Relaxed structures: Fd-3m YIr2(111) on Fddd TiSi2(001)

3 cells of YIr2(111) on 4 of TiSi2(001), with [11-2] along [110]; the film is strained by +3.8% and +3.2% in the plane and −2.5% along its normal. The learned potential PET-MAD placed the film on the substrate, for up to three pairs of terminations. DFT then relaxed up to 6 Å on each side of the interface, with the rest of the substrate held and the rest of the film rigid, and the same atoms of each slab alone.

The interface (36 Ir, 48 Si, 24 Ti and 18 Y atoms), relaxed in r2SCAN+rVV10:
126
Lattice="9.513 0 0 4.7149 8.2623 0 0 0 38.4" pbc="T T F"
Si 2.381 1.488 7.015
Si 7.138 1.488 7.015
Si 4.732 2.642 7.017
Si 9.489 2.642 7.017
Ti 7.11 4.13 6.993
Ti 11.866 4.13 6.993
Si 4.739 5.619 7.015
Si 9.495 5.619 7.015
Si 7.09 6.773 7.017
Si 11.846 6.773 7.017
Ti 9.467 8.261 6.993
Ti 14.224 8.261 6.993
Ti 2.377 -0.001 9.096
Ti 7.134 -0.001 9.096
Si 4.777 1.376 9.124
Si 9.534 1.376 9.124
Si 2.334 2.752 9.123
Si 7.091 2.752 9.123
Ti 4.735 4.131 9.096
Ti 9.491 4.131 9.096
Si 7.135 5.507 9.124
Si 11.891 5.507 9.124
Si 4.692 6.883 9.123
Si 9.448 6.883 9.123
Si 1.158 0.661 11.229
Si 5.915 0.661 11.229
Ti 3.556 2.065 11.231
Ti 8.313 2.065 11.231
Si 5.951 3.47 11.229
Si 10.708 3.47 11.229
Si 3.515 4.792 11.229
Si 8.272 4.792 11.229
Ti 5.913 6.197 11.231
Ti 10.67 6.197 11.231
Si 8.309 7.601 11.229
Si 13.065 7.601 11.229
Si 3.53 0.657 13.341
Ti 1.183 2.066 13.33
Si 8.335 3.475 13.35
Si 10.653 4.796 13.346
Ti 8.292 6.193 13.328
Si 5.954 7.593 13.341
Si 10.7 7.595 13.345
Si 8.282 0.673 13.353
Ti 5.924 2.07 13.362
Si 3.596 3.466 13.376
Si 5.874 4.797 13.369
Ti 3.554 6.194 13.367
Si 2.403 1.387 15.45
Si 9.482 2.728 15.444
Si 9.521 5.528 15.442
Ti 4.76 0.008 15.459
Si 7.172 1.424 15.494
Ti 7.098 4.12 15.503
Ti 11.864 4.132 15.493
Si 7.07 6.823 15.457
Si 11.822 6.881 15.473
Ti 4.717 8.248 15.452
Si 4.712 2.737 15.573
Si 4.753 5.518 15.576
Si 9.512 1.435 17.528
Si 9.495 6.806 17.526
Ti 7.041 0.064 17.609
Ti 9.587 4.131 17.613
Ti 6.995 8.2 17.568
Si 4.625 1.345 17.667
Si 2.37 2.646 17.658
Si 7.269 2.764 17.692
Si 7.271 5.486 17.676
Si 11.869 5.607 17.668
Si 4.575 6.925 17.671
Ti 4.721 4.128 17.76
Ir 6.178 1.593 19.441
Ir 6.169 6.66 19.412
Ir 11.264 4.116 19.472
Y 3.126 1.399 20.172
Y 7.886 4.132 20.232
Y 12.631 6.832 20.192
Ir 7.865 1.353 21.638
Ir 10.264 2.751 21.645
Ir 7.838 6.888 21.633
Ir 5.479 8.226 21.631
Ir 10.235 8.257 21.612
Ir 5.501 2.734 21.737
Ir 3.121 4.116 21.739
Ir 5.481 5.493 21.717
Ir 10.264 5.479 21.66
Y 3.127 1.343 23.284
Y 7.882 4.105 23.308
Y 12.614 6.872 23.291
Ir 9.468 1.351 23.711
Ir 9.439 6.864 23.712
Ir 4.711 4.11 23.781
Y 6.306 1.336 24.202
Y 11.039 4.106 24.212
Y 6.282 6.875 24.2
Ir 1.547 1.353 25.854
Ir 3.923 2.728 25.852
Ir 8.676 2.735 25.859
Ir 6.289 4.107 25.854
Ir 3.906 5.489 25.859
Ir 8.665 5.482 25.852
Ir 11.032 6.861 25.854
Ir 8.648 8.243 25.859
Ir 13.408 8.236 25.852
Y 6.307 1.354 27.435
Y 11.05 4.108 27.435
Y 6.279 6.862 27.435
Ir 3.138 1.352 28.014
Ir 7.88 4.106 28.014
Ir 12.623 6.861 28.014
Y 9.481 1.348 28.33
Y 4.71 4.103 28.33
Y 9.453 6.857 28.33
Ir 7.082 0.024 30.058
Ir 4.779 1.346 30.052
Ir 7.075 2.677 30.057
Ir 2.312 2.778 30.058
Ir 9.522 4.1 30.052
Ir 11.818 5.431 30.057
Ir 7.054 5.532 30.058
Ir 4.752 6.854 30.052
Ir 7.047 8.185 30.057
Y 9.497 1.351 31.423
Y 4.727 4.105 31.423
Y 9.469 6.859 31.423

The strained slab of Fd-3m YIr2(111) alone (36 Ir and 18 Y atoms), relaxed in r2SCAN+rVV10:
54
Lattice="9.513 0 0 4.7149 8.2623 0 0 0 25.6" pbc="T T F"
Ir 6.271 1.437 6.897
Ir 11.012 4.187 6.896
Ir 6.25 6.946 6.896
Y 3.169 1.27 7.318
Y 7.917 4.025 7.319
Y 12.657 6.776 7.32
Ir 0.724 0.021 8.884
Ir 7.887 1.317 8.919
Ir 10.282 2.728 8.93
Ir 5.47 2.777 8.885
Ir 3.116 4.076 8.92
Ir 5.508 5.485 8.931
Ir 10.214 5.531 8.884
Ir 7.86 6.827 8.92
Ir 10.255 8.235 8.929
Y 3.126 1.368 10.539
Y 7.869 4.122 10.539
Y 12.611 6.876 10.539
Ir 9.459 1.391 11.03
Ir 4.688 4.144 11.03
Ir 9.43 6.899 11.03
Y 6.296 1.371 11.474
Y 11.039 4.125 11.475
Y 6.268 6.879 11.475
Ir 1.541 1.361 13.143
Ir 3.917 2.735 13.141
Ir 8.67 2.743 13.148
Ir 6.283 4.115 13.143
Ir 3.9 5.497 13.148
Ir 8.659 5.489 13.141
Ir 11.026 6.869 13.143
Ir 13.402 8.243 13.141
Ir 8.642 8.251 13.148
Y 6.301 1.362 14.724
Y 11.044 4.116 14.724
Y 6.273 6.87 14.724
Ir 3.132 1.36 15.303
Ir 7.874 4.114 15.303
Ir 12.617 6.868 15.303
Y 9.475 1.356 15.619
Y 4.704 4.11 15.619
Y 9.447 6.864 15.619
Ir 7.076 0.032 17.347
Ir 4.773 1.353 17.341
Ir 7.069 2.685 17.346
Ir 2.305 2.786 17.347
Ir 9.516 4.108 17.341
Ir 11.811 5.439 17.346
Ir 7.048 5.54 17.347
Ir 4.745 6.862 17.341
Ir 7.041 8.193 17.346
Y 9.491 1.359 18.712
Y 4.721 4.113 18.712
Y 9.463 6.867 18.712

The interface (36 Ir, 48 Si, 24 Ti and 18 Y atoms), relaxed in r2SCAN+rVV10:
126
Lattice="9.513 0 0 4.7149 8.2623 0 0 0 38.4" pbc="T T F"
Si 2.381 1.488 7.513
Si 7.138 1.488 7.513
Si 4.732 2.642 7.515
Si 9.489 2.642 7.515
Ti 7.11 4.13 7.491
Ti 11.866 4.13 7.491
Si 4.739 5.619 7.513
Si 9.495 5.619 7.513
Si 7.09 6.773 7.515
Si 11.846 6.773 7.515
Ti 9.467 8.261 7.491
Ti 14.224 8.261 7.491
Ti 2.377 -0.001 9.594
Ti 7.134 -0.001 9.594
Si 4.777 1.376 9.622
Si 9.534 1.376 9.622
Si 2.334 2.752 9.621
Si 7.091 2.752 9.621
Ti 4.735 4.131 9.594
Ti 9.491 4.131 9.594
Si 7.135 5.507 9.622
Si 11.891 5.507 9.622
Si 4.692 6.883 9.621
Si 9.448 6.883 9.621
Si 1.158 0.661 11.727
Si 5.915 0.661 11.727
Ti 3.556 2.065 11.729
Ti 8.313 2.065 11.729
Si 5.951 3.47 11.726
Si 10.708 3.47 11.726
Si 3.515 4.792 11.727
Si 8.272 4.792 11.727
Ti 5.913 6.197 11.729
Ti 10.67 6.197 11.729
Si 8.309 7.601 11.726
Si 13.065 7.601 11.726
Ti 5.943 2.063 13.816
Si 3.53 3.483 13.835
Ti 8.309 6.199 13.833
Ti 13.029 6.203 13.823
Si 10.732 7.592 13.832
Si 3.522 0.684 13.855
Si 8.284 0.659 13.879
Ti 10.678 2.061 13.852
Si 8.345 3.475 13.892
Si 5.931 4.808 13.865
Si 10.635 4.783 13.867
Si 5.893 7.597 13.867
Si 4.587 5.332 15.834
Si 4.734 2.786 15.857
Si 7.192 7.043 15.862
Ti 9.505 8.214 15.916
Si 2.385 1.435 16.015
Si 7.15 1.413 15.996
Si 9.43 2.67 16.012
Si 9.537 5.568 15.963
Si 11.851 6.85 16.041
Ti 9.509 0.016 16.054
Ti 11.821 4.095 16.077
Ti 7.118 4.16 16.102
Si 5.688 6.378 17.511
Si 4.712 1.487 17.739
Ti 9.668 4.166 17.929
Ti 6.968 0.018 18.142
Ti 4.839 4.073 18.149
Ti 2.389 0.105 18.165
Si 9.365 1.367 18.385
Si 12.107 5.42 18.377
Si 9.274 6.963 18.416
Si 7.12 2.659 18.492
Si 2.554 2.813 18.502
Si 7.344 5.174 18.627
Ir 10.997 6.749 20.085
Y 4.701 6.869 20.069
Ir 1.483 1.404 20.221
Y 4.686 1.425 20.361
Ir 6.303 4.027 20.462
Y 9.359 4.021 20.501
Y 7.844 1.232 21.171
Y 3.129 4.154 21.187
Y 7.843 6.894 21.154
Ir 3.056 1.318 22.648
Ir 5.492 5.463 22.604
Ir 10.255 5.52 22.646
Ir 12.582 6.849 22.551
Ir 5.473 8.223 22.559
Ir 10.24 8.161 22.614
Ir 10.276 2.638 22.687
Ir 5.5 2.756 22.712
Ir 7.791 4.11 22.75
Y 7.866 1.322 24.375
Y 3.126 4.077 24.378
Y 7.815 6.83 24.365
Ir 4.687 1.234 24.686
Ir 9.512 4.093 24.702
Ir 4.608 6.89 24.66
Y 1.529 1.316 25.258
Y 6.272 4.07 25.258
Y 11.014 6.824 25.258
Ir 6.258 1.309 26.885
Ir 3.919 2.661 26.89
Ir 8.685 2.719 26.89
Ir 11.001 4.063 26.885
Ir 8.661 5.415 26.89
Ir 3.914 5.473 26.89
Ir 6.23 6.817 26.885
Ir 8.657 8.227 26.89
Ir 13.404 8.169 26.89
Y 1.536 1.303 28.496
Y 6.279 4.058 28.496
Y 11.021 6.812 28.496
Ir 7.877 1.314 28.916
Ir 3.107 4.068 28.916
Ir 7.849 6.822 28.916
Y 4.706 1.292 29.829
Y 9.449 4.046 29.829
Y 4.678 6.801 29.829
Ir 9.508 1.283 30.941
Ir 2.314 2.651 30.945
Ir 7.044 2.716 30.947
Ir 4.738 4.037 30.941
Ir 7.056 5.405 30.945
Ir 11.787 5.47 30.947
Ir 9.48 6.792 30.941
Ir 7.017 8.224 30.947
Ir 11.799 8.159 30.945

The strained slab of Fd-3m YIr2(111) alone (36 Ir and 18 Y atoms), relaxed in r2SCAN+rVV10:
54
Lattice="9.513 0 0 4.7149 8.2623 0 0 0 24" pbc="T T F"
Y 4.688 1.353 6.593
Y 9.43 4.107 6.593
Y 4.66 6.861 6.593
Ir 1.503 1.372 6.932
Ir 6.246 4.126 6.932
Ir 10.988 6.88 6.932
Y 7.87 1.335 7.677
Y 3.1 4.09 7.677
Y 7.842 6.844 7.677
Ir 3.078 1.337 9.083
Ir 5.503 2.744 9.084
Ir 10.257 2.687 9.107
Ir 7.821 4.091 9.083
Ir 5.486 5.441 9.107
Ir 10.246 5.498 9.084
Ir 12.564 6.845 9.083
Ir 10.229 8.195 9.107
Ir 5.475 8.252 9.084
Y 7.862 1.35 10.843
Y 3.091 4.104 10.843
Y 7.834 6.859 10.843
Ir 4.685 1.36 11.15
Ir 9.427 4.114 11.15
Ir 4.657 6.868 11.15
Y 1.522 1.343 11.719
Y 6.265 4.098 11.719
Y 11.008 6.852 11.719
Ir 6.252 1.337 13.347
Ir 10.994 4.091 13.347
Ir 6.224 6.845 13.347
Ir 3.912 2.689 13.352
Ir 8.678 2.747 13.352
Ir 8.655 5.443 13.352
Ir 3.908 5.501 13.352
Ir 13.397 8.197 13.352
Ir 8.65 8.255 13.352
Y 1.529 1.331 14.958
Y 6.272 4.085 14.958
Y 11.014 6.839 14.958
Ir 7.87 1.342 15.377
Ir 3.1 4.096 15.377
Ir 7.843 6.85 15.377
Y 4.699 1.32 16.29
Y 9.442 4.074 16.29
Y 4.672 6.828 16.29
Ir 9.501 1.311 17.403
Ir 2.307 2.679 17.406
Ir 7.038 2.744 17.408
Ir 4.731 4.065 17.403
Ir 7.05 5.433 17.406
Ir 11.78 5.498 17.408
Ir 9.474 6.819 17.403
Ir 11.792 8.187 17.406
Ir 7.01 8.252 17.408

The interface (36 Ir, 48 Si, 24 Ti and 18 Y atoms), relaxed in r2SCAN+rVV10:
126
Lattice="9.513 0 0 4.7149 8.2623 0 0 0 38.4" pbc="T T F"
Si 2.381 1.488 6.939
Si 7.138 1.488 6.939
Si 4.732 2.642 6.941
Si 9.489 2.642 6.941
Ti 7.11 4.13 6.917
Ti 11.866 4.13 6.917
Si 4.739 5.619 6.939
Si 9.495 5.619 6.939
Si 7.09 6.773 6.941
Si 11.846 6.773 6.941
Ti 9.467 8.261 6.917
Ti 14.224 8.261 6.917
Ti 2.377 -0.001 9.02
Ti 7.134 -0.001 9.02
Si 4.777 1.376 9.047
Si 9.534 1.376 9.047
Si 2.334 2.752 9.046
Si 7.091 2.752 9.046
Ti 4.735 4.131 9.02
Ti 9.491 4.131 9.02
Si 7.135 5.507 9.047
Si 11.891 5.507 9.047
Si 4.692 6.883 9.046
Si 9.448 6.883 9.046
Si 1.158 0.661 11.152
Si 5.915 0.661 11.152
Ti 3.556 2.065 11.155
Ti 8.313 2.065 11.155
Si 5.951 3.47 11.152
Si 10.708 3.47 11.152
Si 3.515 4.792 11.152
Si 8.272 4.792 11.152
Ti 5.913 6.197 11.155
Ti 10.67 6.197 11.155
Si 8.309 7.601 11.152
Si 13.065 7.601 11.152
Si 3.625 3.45 13.24
Si 10.669 4.815 13.218
Ti 8.274 6.192 13.237
Si 3.558 0.645 13.294
Si 8.283 0.645 13.344
Ti 1.202 2.08 13.291
Ti 5.951 2.07 13.27
Si 8.329 3.474 13.322
Si 5.912 4.807 13.335
Ti 13.018 6.211 13.273
Si 5.899 7.641 13.261
Si 10.718 7.598 13.27
Ti 2.386 4.15 15.289
Si 9.583 5.428 15.287
Si 7.053 6.974 15.309
Si 2.427 1.416 15.423
Si 7.218 1.546 15.391
Si 4.779 2.733 15.391
Si 4.631 5.509 15.392
Ti 0.078 0.046 15.505
Si 9.544 2.904 15.453
Ti 9.487 8.112 15.469
Ti 7.13 4.211 15.55
Si 11.602 8.183 17.063
Si 8.405 6.145 17.206
Si 4.625 1.4 17.422
Si 1.687 2.77 17.418
Ti 4.131 4.091 17.45
Si 5.902 6.021 17.372
Ti 8.632 1.757 17.479
Ti 2.259 0.093 17.601
Ti 9.903 7.442 18.975
Si 6.656 1.683 19.101
Si 11.716 4.7 19.137
Si 10.307 1.616 19.323
Y 13.389 7.264 19.291
Y 8.5 4.391 19.483
Si 5.419 4.547 19.477
Y 3.693 1.952 19.861
Ir 8.502 1.73 20.856
Ir 10.799 5.958 20.939
Ir 1.442 0.314 21.134
Ir 6.131 0.395 21.088
Ir 6.194 3.119 21.147
Ir 10.836 3.229 21.068
Ir 3.715 4.614 21.13
Ir 6.21 6.005 21.092
Ir 8.459 7.302 21.071
Y 13.24 7.297 22.616
Y 8.508 4.505 22.696
Y 3.76 1.79 22.84
Ir 10.062 1.733 23.162
Ir 5.367 4.596 23.203
Ir 10.025 7.259 23.161
Y 6.971 1.747 23.729
Y 11.672 4.565 23.713
Y 6.902 7.281 23.804
Ir 4.563 0.402 25.3
Ir 9.323 0.394 25.294
Ir 2.176 1.773 25.296
Ir 4.552 3.148 25.294
Ir 9.306 3.156 25.3
Ir 6.919 4.527 25.296
Ir 4.535 5.91 25.3
Ir 9.295 5.902 25.294
Ir 11.662 7.281 25.296
Y 6.937 1.772 26.965
Y 11.68 4.526 26.965
Y 6.91 7.28 26.965
Ir 3.767 1.772 27.414
Ir 8.509 4.527 27.414
Ir 13.252 7.281 27.414
Y 10.111 1.768 27.897
Y 5.341 4.522 27.897
Y 10.083 7.276 27.897
Ir 2.987 0.408 29.554
Ir 7.753 0.381 29.561
Ir 5.333 1.761 29.564
Ir 2.983 3.135 29.561
Ir 7.73 3.162 29.554
Ir 10.076 4.516 29.564
Ir 7.726 5.889 29.561
Ir 12.473 5.916 29.554
Ir 5.306 7.27 29.564
Y 10.115 1.768 31.098
Y 5.345 4.522 31.098
Y 10.087 7.276 31.098
Ir 6.944 1.764 31.554
Ir 11.686 4.518 31.554
Ir 6.916 7.272 31.554

The strained slab of Fd-3m YIr2(111) alone (36 Ir and 18 Y atoms), relaxed in r2SCAN+rVV10:
54
Lattice="9.513 0 0 4.7149 8.2623 0 0 0 25.6" pbc="T T F"
Y 3.764 1.76 6.917
Y 8.508 4.515 6.917
Y 13.25 7.268 6.917
Ir 1.392 0.371 8.263
Ir 6.161 0.427 8.269
Ir 8.473 1.78 8.267
Ir 6.135 3.125 8.263
Ir 10.903 3.181 8.269
Ir 3.703 4.534 8.266
Ir 6.133 5.935 8.269
Ir 10.877 5.879 8.263
Ir 8.445 7.289 8.267
Y 3.749 1.783 9.959
Y 8.49 4.537 9.959
Y 13.234 7.291 9.96
Ir 10.092 1.779 10.312
Ir 5.321 4.532 10.312
Ir 10.064 7.286 10.312
Y 6.922 1.779 10.872
Y 11.664 4.534 10.872
Y 6.894 7.288 10.872
Ir 4.55 0.405 12.458
Ir 9.309 0.397 12.451
Ir 2.163 1.776 12.453
Ir 4.539 3.151 12.451
Ir 9.292 3.159 12.458
Ir 6.906 4.53 12.453
Ir 4.522 5.913 12.458
Ir 9.282 5.905 12.451
Ir 11.648 7.285 12.453
Y 6.924 1.775 14.122
Y 11.667 4.529 14.122
Y 6.896 7.283 14.122
Ir 3.753 1.775 14.571
Ir 8.496 4.53 14.571
Ir 13.239 7.284 14.571
Y 10.098 1.771 15.055
Y 5.327 4.525 15.055
Y 10.07 7.279 15.055
Ir 2.974 0.411 16.711
Ir 7.74 0.384 16.719
Ir 5.32 1.764 16.721
Ir 2.97 3.138 16.719
Ir 7.717 3.165 16.711
Ir 10.062 4.519 16.721
Ir 7.712 5.892 16.719
Ir 12.459 5.919 16.711
Ir 5.292 7.273 16.721
Y 10.102 1.771 18.255
Y 5.331 4.525 18.255
Y 10.074 7.279 18.255
Ir 6.93 1.767 18.712
Ir 11.673 4.521 18.712
Ir 6.902 7.275 18.712
